Relaxed point defects in Bi2Se3 (R-3m)

Each is one defect in a periodic cell, named by the atoms that it adds and removes. Nearby atoms may have rearranged, and its site needn't be the most stable one. Unless it was free, the lattice is the bulk crystal's, which may come from another functional.

One Se vacancy (Bi24Se35), relaxed in r2SCAN+rVV10:
59
Lattice="-12.4312 0 0 -2.0719 -8.3734 -9.7816 -10.3593 -22.7277 -9.7816" pbc="T T T"
Bi -12.434 -28.689 -17.722
Bi -20.727 -28.717 -17.615
Bi -16.564 -28.727 -17.616
Se -20.737 -26.326 -16.066
Se -16.557 -26.328 -16.068
Se -12.434 -26.315 -16.109
Se -20.717 -23.926 -13.275
Se -16.571 -23.926 -13.277
Se -12.435 -23.927 -13.28
Se -18.624 -20.283 -13.258
Se -14.525 -20.274 -13.258
Se -10.357 -20.321 -13.289
Se -8.236 -16.752 -13.254
Se -12.482 -16.751 -13.249
Bi -20.704 -21.507 -11.745
Bi -16.572 -21.524 -11.745
Bi -12.445 -21.508 -11.742
Bi -18.513 -17.864 -11.7
Bi -14.627 -17.865 -11.694
Bi -10.356 -17.932 -11.731
Bi -16.577 -14.518 -11.705
Bi -12.435 -14.36 -11.741
Bi -8.282 -14.363 -11.744
Se -18.648 -22.72 -9.796
Se -14.498 -22.726 -9.805
Se -10.362 -22.72 -9.821
Se -20.678 -19.109 -9.833
Se -16.576 -19.124 -9.778
Se -12.47 -19.109 -9.834
Se -18.629 -15.561 -9.783
Se -10.359 -15.555 -9.779
Se -14.521 -15.545 -9.772
Se -16.573 -12.013 -9.823
Se -12.437 -11.962 -9.786
Se -8.284 -11.964 -9.782
Bi -8.297 -16.736 -7.852
Bi -10.36 -13.15 -7.865
Bi -12.429 -9.566 -7.885
Bi -8.292 -9.575 -7.878
Bi -4.14 -9.595 -7.917
Bi -16.574 -16.752 -7.804
Bi -12.426 -16.735 -7.849
Bi -6.219 -13.152 -7.842
Bi -14.498 -13.148 -7.831
Se -8.293 -14.35 -6.297
Se -16.573 -14.341 -6.28
Se -12.428 -14.346 -6.292
Se -10.361 -10.756 -6.319
Se -6.208 -10.768 -6.325
Se -14.506 -10.739 -6.315
Se -12.459 -7.172 -6.332
Se -8.286 -7.188 -6.299
Se -4.119 -7.188 -6.348
Se -12.463 -4.829 -3.47
Se -8.287 -4.787 -3.502
Se -4.11 -4.829 -3.469
Bi -12.441 -2.415 -1.954
Bi -8.289 -2.387 -1.943
Bi -4.13 -2.415 -1.943
